Relaxed structures: Ca(001) on Ti2N(101) (anti-rutile structure)

The metal film is strained to fit the substrate, and the learned potential PET-MAD placed it. DFT then relaxed the substrate's upper half and the film's two nearest planes, with the rest of the film rigid.

The interface (40 Ca, 40 N and 80 Ti atoms), relaxed in r2SCAN+rVV10:
160
Lattice="-5.7764 4.9249 0 -11.5528 -14.7748 0 0 0 30.8076" pbc="T T F"
Ti -10.02 -11.367 5.503
Ti -12.914 -10.8 5.5
Ti -10.02 -6.443 5.503
Ti -12.914 -5.875 5.5
Ti -7.138 -5.875 5.5
Ti -10.02 -1.518 5.503
Ti -4.244 -1.518 5.503
Ti -1.361 -0.95 5.5
Ti -7.138 -0.95 5.5
Ti -4.244 3.407 5.503
N -11.767 -12.368 5.941
N -14.656 -9.793 5.941
N -8.88 -9.793 5.941
N -11.767 -7.443 5.941
N -5.99 -7.443 5.941
N -8.88 -4.868 5.941
N -5.99 -2.518 5.941
N -8.88 0.057 5.941
N -3.103 0.056 5.941
N -5.99 2.407 5.941
Ti -16.399 -8.944 6.745
Ti -10.623 -8.944 6.745
Ti -13.51 -8.294 6.743
Ti -7.734 -8.294 6.743
Ti -10.623 -4.019 6.745
Ti -4.846 -4.019 6.745
Ti -7.734 -3.369 6.743
Ti -4.846 0.906 6.745
Ti -7.734 1.555 6.743
Ti -1.957 1.556 6.743
Ti -11.686 -11.336 7.863
Ti -14.575 -10.827 7.863
Ti -8.798 -10.827 7.863
Ti -11.686 -6.411 7.863
Ti -5.91 -6.412 7.863
Ti -8.798 -5.902 7.863
Ti -5.91 -1.487 7.863
Ti -8.798 -0.977 7.863
Ti -3.022 -0.977 7.863
Ti -5.91 3.438 7.863
N -13.387 -12.32 8.602
N -16.274 -9.843 8.602
N -10.498 -9.843 8.602
N -13.387 -7.395 8.602
N -7.61 -7.395 8.602
N -10.498 -4.918 8.602
N -4.722 -4.918 8.602
N -7.61 -2.47 8.602
N -4.722 0.007 8.602
N -7.61 2.455 8.602
Ti -12.151 -13.774 9.362
Ti -12.151 -8.849 9.362
Ti -15.039 -8.388 9.362
Ti -9.263 -8.388 9.362
Ti -12.151 -3.924 9.362
Ti -6.374 -3.924 9.362
Ti -9.263 -3.463 9.362
Ti -3.486 -3.463 9.362
Ti -6.374 1.001 9.362
Ti -3.486 1.461 9.362
Ti -13.302 -11.336 10.431
Ti -10.416 -10.827 10.431
Ti -13.306 -6.411 10.429
Ti -7.539 -6.406 10.427
Ti -10.425 -5.902 10.427
Ti -4.645 -5.9 10.43
Ti -7.533 -1.483 10.43
Ti -1.748 -1.486 10.426
Ti -4.639 -0.978 10.43
Ti -4.636 3.944 10.43
N -12.081 -9.855 11.18
N -14.969 -7.386 11.178
N -9.201 -7.384 11.17
N -12.084 -4.924 11.175
N -6.317 -4.915 11.16
N -3.412 -2.461 11.171
N -9.202 -2.446 11.184
N -6.299 -0.007 11.179
N -0.522 -0.008 11.176
N -3.412 2.463 11.18
Ti -10.911 -13.258 11.905
Ti -13.8 -8.91 11.91
Ti -8.033 -8.911 11.901
Ti -10.923 -8.325 11.903
Ti -8.029 -3.96 11.898
Ti -10.919 -3.4 11.92
Ti -5.133 -3.404 11.901
Ti -8.013 0.942 11.9
Ti -2.24 0.937 11.9
Ti -5.127 1.513 11.909
Ti -9.096 -6.484 13.025
Ti -11.957 -5.801 13.046
Ti -6.229 -5.807 13.002
Ti -3.277 -1.592 13.041
Ti -6.182 -0.909 13.048
Ti -6.168 4.037 13.046
Ti -14.834 -11.446 13.056
Ti -9.074 -11.447 13.053
Ti -11.951 -10.721 13.057
Ti -9.083 -1.563 13.062
N -7.963 -9.924 13.847
N -7.99 -4.968 13.833
N -5.048 -2.423 13.837
N -7.917 -0.055 13.825
N -2.143 -0.071 13.844
N -10.828 -12.259 13.857
N -13.708 -9.91 13.863
N -10.823 -7.32 13.855
N -10.887 -2.358 13.85
N -5.038 2.508 13.861
Ti -12.603 -13.178 14.229
Ti -15.489 -8.994 14.236
Ti -9.737 -8.987 14.233
Ti -6.855 -8.279 14.199
Ti -12.603 -8.244 14.243
Ti -3.889 -4.037 14.211
Ti -3.919 0.841 14.225
Ti -9.721 -3.957 14.296
Ti -6.772 -3.442 14.281
Ti -6.798 1.577 14.256
Ca -5.301 -6.371 16.25
Ca -7.473 -0.495 16.244
Ca -10.134 -6.908 16.266
Ca -13.231 -5.203 16.35
Ca -4.437 -2.134 16.279
Ca -1.509 -0.306 16.332
Ca -10.297 -12.114 16.412
Ca -13.134 -10.086 16.403
Ca -4.399 2.684 16.357
Ca -8.157 -3.933 17.132
Ca -7.309 2.235 19.171
Ca -10.37 -9.611 19.298
Ca -4.317 -0.028 19.253
Ca -12.885 -12.505 19.384
Ca -15.849 -10.105 19.448
Ca -13.36 -7.319 19.413
Ca -11.052 -4.326 19.402
Ca -8.016 -6.714 19.532
Ca -5.649 -3.615 19.555
Ca -8.758 -1.272 19.658
Ca -10.256 -12.279 22.384
Ca -13.145 -9.816 22.384
Ca -7.946 -9.324 22.384
Ca -10.834 -6.861 22.384
Ca -5.635 -6.369 22.384
Ca -8.524 -3.906 22.384
Ca -3.325 -3.414 22.384
Ca -6.213 -0.951 22.384
Ca -1.014 -0.459 22.384
Ca -3.902 2.003 22.384
Ca -12.856 -12.525 25.158
Ca -15.744 -10.063 25.158
Ca -10.545 -9.57 25.158
Ca -13.433 -7.108 25.158
Ca -8.235 -6.615 25.158
Ca -11.123 -4.153 25.158
Ca -5.924 -3.66 25.158
Ca -8.812 -1.198 25.158
Ca -3.614 -0.705 25.158
Ca -6.502 1.757 25.158

The strained film alone (40 Ca atoms), relaxed in r2SCAN+rVV10:
40
Lattice="-5.7764 4.9249 0 -11.5528 -14.7748 0 0 0 30.8076" pbc="T T F"
Ca -13.19 -9.928 16.649
Ca -7.984 -9.133 16.649
Ca -11.008 -6.808 16.649
Ca -5.219 -6.474 16.642
Ca -3.599 -3.079 16.616
Ca -6.624 -0.769 16.648
Ca -0.826 -0.487 16.649
Ca -10.158 -12.215 16.655
Ca -8.266 -4.185 16.673
Ca -3.869 1.797 16.662
Ca -12.766 -12.591 19.467
Ca -15.663 -10.137 19.474
Ca -10.598 -9.513 19.463
Ca -13.491 -7.057 19.489
Ca -8.165 -6.651 19.501
Ca -11.059 -4.195 19.455
Ca -5.924 -3.644 19.507
Ca -3.705 -0.627 19.493
Ca -6.608 1.829 19.466
Ca -8.825 -1.202 19.561
Ca -10.256 -12.279 22.384
Ca -13.145 -9.816 22.384
Ca -7.946 -9.324 22.384
Ca -10.834 -6.861 22.384
Ca -5.635 -6.369 22.384
Ca -8.524 -3.906 22.384
Ca -3.325 -3.414 22.384
Ca -6.213 -0.951 22.384
Ca -1.014 -0.459 22.384
Ca -3.902 2.003 22.384
Ca -12.856 -12.525 25.158
Ca -15.744 -10.063 25.158
Ca -10.545 -9.57 25.158
Ca -13.433 -7.108 25.158
Ca -8.235 -6.615 25.158
Ca -11.123 -4.153 25.158
Ca -5.924 -3.66 25.158
Ca -8.812 -1.198 25.158
Ca -3.614 -0.705 25.158
Ca -6.502 1.757 25.158

The substrate's slab alone (40 N and 80 Ti atoms), relaxed in r2SCAN+rVV10:
120
Lattice="-5.7764 4.9249 0 -11.5528 -14.7748 0 0 0 30.8076" pbc="T T F"
Ti -10.02 -11.367 5.503
Ti -12.914 -10.8 5.5
Ti -10.02 -6.443 5.503
Ti -12.914 -5.875 5.5
Ti -7.138 -5.875 5.5
Ti -10.02 -1.518 5.503
Ti -4.244 -1.518 5.503
Ti -1.361 -0.95 5.5
Ti -7.138 -0.95 5.5
Ti -4.244 3.407 5.503
N -11.767 -12.368 5.941
N -14.656 -9.793 5.941
N -8.88 -9.793 5.941
N -11.767 -7.443 5.941
N -5.99 -7.443 5.941
N -8.88 -4.868 5.941
N -5.99 -2.518 5.941
N -8.88 0.057 5.941
N -3.103 0.056 5.941
N -5.99 2.407 5.941
Ti -16.399 -8.944 6.745
Ti -10.623 -8.944 6.745
Ti -13.51 -8.294 6.743
Ti -7.734 -8.294 6.743
Ti -10.623 -4.019 6.745
Ti -4.846 -4.019 6.745
Ti -7.734 -3.369 6.743
Ti -4.846 0.906 6.745
Ti -7.734 1.555 6.743
Ti -1.957 1.556 6.743
Ti -11.686 -11.336 7.863
Ti -14.575 -10.827 7.863
Ti -8.798 -10.827 7.863
Ti -11.686 -6.411 7.863
Ti -5.91 -6.412 7.863
Ti -8.798 -5.902 7.863
Ti -5.91 -1.487 7.863
Ti -8.798 -0.977 7.863
Ti -3.022 -0.977 7.863
Ti -5.91 3.438 7.863
N -13.387 -12.32 8.602
N -16.274 -9.843 8.602
N -10.498 -9.843 8.602
N -13.387 -7.395 8.602
N -7.61 -7.395 8.602
N -10.498 -4.918 8.602
N -4.722 -4.918 8.602
N -7.61 -2.47 8.602
N -4.722 0.007 8.602
N -7.61 2.455 8.602
Ti -12.151 -13.774 9.362
Ti -12.151 -8.849 9.362
Ti -15.039 -8.388 9.362
Ti -9.263 -8.388 9.362
Ti -12.151 -3.924 9.362
Ti -6.374 -3.924 9.362
Ti -9.263 -3.463 9.362
Ti -3.486 -3.463 9.362
Ti -6.374 1.001 9.362
Ti -3.486 1.461 9.362
Ti -13.305 -11.331 10.425
Ti -10.417 -10.832 10.425
Ti -13.305 -6.407 10.425
Ti -7.529 -6.406 10.425
Ti -10.417 -5.908 10.425
Ti -4.641 -5.908 10.425
Ti -7.529 -1.481 10.425
Ti -1.752 -1.482 10.425
Ti -4.641 -0.983 10.425
Ti -4.641 3.942 10.425
N -12.087 -9.856 11.172
N -14.975 -7.382 11.173
N -9.199 -7.382 11.173
N -12.087 -4.931 11.172
N -6.311 -4.931 11.172
N -9.199 -2.457 11.173
N -3.422 -2.457 11.173
N -6.311 -0.006 11.172
N -0.534 -0.006 11.172
N -3.422 2.468 11.173
Ti -10.914 -13.271 11.902
Ti -13.802 -8.892 11.902
Ti -8.025 -8.892 11.902
Ti -10.914 -8.346 11.902
Ti -8.025 -3.967 11.902
Ti -10.914 -3.421 11.902
Ti -5.138 -3.421 11.902
Ti -8.025 0.958 11.902
Ti -2.249 0.958 11.902
Ti -5.138 1.504 11.902
Ti -14.84 -11.422 13.039
Ti -9.064 -11.422 13.039
Ti -11.952 -10.741 13.037
Ti -9.064 -6.497 13.039
Ti -11.952 -5.816 13.037
Ti -6.175 -5.816 13.037
Ti -9.064 -1.573 13.039
Ti -3.287 -1.573 13.039
Ti -6.175 -0.891 13.037
Ti -6.175 4.034 13.037
N -10.821 -12.253 13.835
N -13.709 -9.911 13.834
N -7.933 -9.911 13.834
N -10.821 -7.329 13.835
N -7.933 -4.986 13.834
N -10.821 -2.404 13.835
N -5.045 -2.404 13.835
N -7.933 -0.061 13.834
N -2.156 -0.061 13.834
N -5.045 2.521 13.835
Ti -12.586 -13.242 14.256
Ti -15.472 -8.919 14.258
Ti -9.695 -8.919 14.258
Ti -12.586 -8.317 14.256
Ti -6.81 -8.317 14.256
Ti -9.695 -3.994 14.258
Ti -3.919 -3.994 14.258
Ti -6.81 -3.392 14.256
Ti -3.919 0.93 14.258
Ti -6.81 1.533 14.256

The strained film alone (40 Ca atoms), relaxed in r2SCAN+rVV10:
40
Lattice="-5.7764 4.9249 0 -11.5528 -14.7748 0 0 0 30.8076" pbc="T T F"
Ca -10.372 -11.87 16.081
Ca -13.26 -9.407 16.081
Ca -8.062 -8.915 16.081
Ca -10.95 -6.452 16.081
Ca -5.751 -5.96 16.081
Ca -8.639 -3.497 16.081
Ca -3.44 -3.005 16.081
Ca -6.329 -0.542 16.081
Ca -1.13 -0.05 16.081
Ca -4.018 2.413 16.081
Ca -12.972 -12.119 18.936
Ca -15.86 -9.657 18.936
Ca -10.661 -9.164 18.936
Ca -13.549 -6.702 18.936
Ca -8.351 -6.209 18.936
Ca -11.239 -3.747 18.936
Ca -6.04 -3.254 18.936
Ca -8.928 -0.792 18.936
Ca -3.73 -0.299 18.936
Ca -6.618 2.163 18.936
Ca -10.375 -11.875 21.851
Ca -13.263 -9.413 21.851
Ca -8.064 -8.92 21.851
Ca -10.953 -6.458 21.851
Ca -5.754 -5.965 21.851
Ca -8.642 -3.503 21.851
Ca -3.443 -3.01 21.851
Ca -6.332 -0.548 21.851
Ca -1.133 -0.055 21.851
Ca -4.021 2.407 21.851
Ca -12.974 -12.121 24.625
Ca -15.863 -9.659 24.625
Ca -10.664 -9.166 24.625
Ca -13.552 -6.704 24.625
Ca -8.353 -6.211 24.625
Ca -11.241 -3.749 24.625
Ca -6.043 -3.256 24.625
Ca -8.931 -0.794 24.625
Ca -3.732 -0.301 24.625
Ca -6.62 2.161 24.625
